Relaxed crystal structures

Nd6Ge3Se14 (P3), relaxed in r2SCAN+rVV10:
{"group": "P3", "cell": {"a": 10.602, "c": 6.055}, "sites": [["Nd", "3d", 0.0241, 0.4632, 0], ["Nd", "3d", 0.3078, 0.2026, 0.5059], ["Ge", "1a", 0, 0, 0.091], ["Ge", "1b", "1/3", "2/3", 0.5837], ["Ge", "1c", "2/3", "1/3", 0.238], ["Se", "1a", 0, 0, 0.7079], ["Se", "1b", "1/3", "2/3", 0.2012], ["Se", "3d", 0.0847, 0.234, 0.2472], ["Se", "3d", 0.1844, 0.7515, 0.7418], ["Se", "3d", 0.4083, 0.2399, 0.9872], ["Se", "3d", 0.5058, 0.0773, 0.4782]]}
